Relaxed surfaces of ScLa2ThNi4 (Pm)

Miller indices refer to the conventional cell with roughly a = 7.2 Å, b = 4.2 Å, c = 5.5 Å, beta = 90.5°. A slab's termination, or an adsorbate's site, needn't be the most stable one. Unless it was free, the lattice is the bulk crystal's, which may come from another functional.

A (110) slab (6 La, 12 Ni, 3 Sc and 3 Th atoms), relaxed in r2SCAN with the first 8 atoms held:
24
Lattice="5.274 0 0 -0.0166 8.3318 0 0 0 26.3043" pbc="T T F"
Ni 3.238 6.351 11.571
Sc 0.681 7.056 12.013
La 4.603 3.773 12.567
Ni 4.641 0.665 13.23
Ni 1.751 4.894 13.27
La 1.94 1.728 13.898
Th 3.375 6.666 14.382
Ni 0.707 7.227 14.734
Ni 3.427 0.96 8.322
Sc 0.765 1.173 8.451
La 4.443 6.36 8.727
Ni 4.538 2.965 9.534
Ni 1.666 7.321 9.537
La 1.92 4.119 10.048
Th 3.385 0.713 10.787
Ni 0.745 1.313 11.035
Ni 3.266 3.966 15.327
Sc 0.68 4.682 15.66
La 4.653 1.331 16.323
Ni 1.748 2.529 16.998
Ni 4.509 6.58 16.952
La 1.751 7.553 17.754
Th 3.446 4.249 18.001
Ni 0.762 4.591 18.098

A (010) slab (6 La, 12 Ni, 3 Sc and 3 Th atoms), relaxed in r2SCAN with the first 8 atoms held:
24
Lattice="5.274 0 0 -0.0166 7.058 0 0 0 26.7089" pbc="T T F"
Ni 3.255 0.439 12.248
Sc 0.697 1.272 12.248
Ni 4.641 3.562 12.248
La 1.94 4.818 12.248
Ni 1.768 0.108 14.461
Th 3.392 2.2 14.461
Ni 0.723 2.862 14.461
La 4.603 5.842 14.461
La 2.025 4.931 7.639
Sc 0.676 1.382 7.938
Ni 3.26 0.538 8.059
Ni 4.785 3.709 8.151
Ni 1.736 0.116 9.993
Th 3.404 2.266 10.022
La 4.618 5.877 10.008
Ni 0.82 2.929 10.065
Sc 0.676 1.228 16.605
Ni 3.281 0.354 16.697
La 1.91 4.788 16.727
Ni 4.553 3.592 16.775
Ni 0.728 2.645 18.726
Ni 1.596 0.254 18.761
Th 3.477 2.033 18.79
La 4.666 5.677 18.965
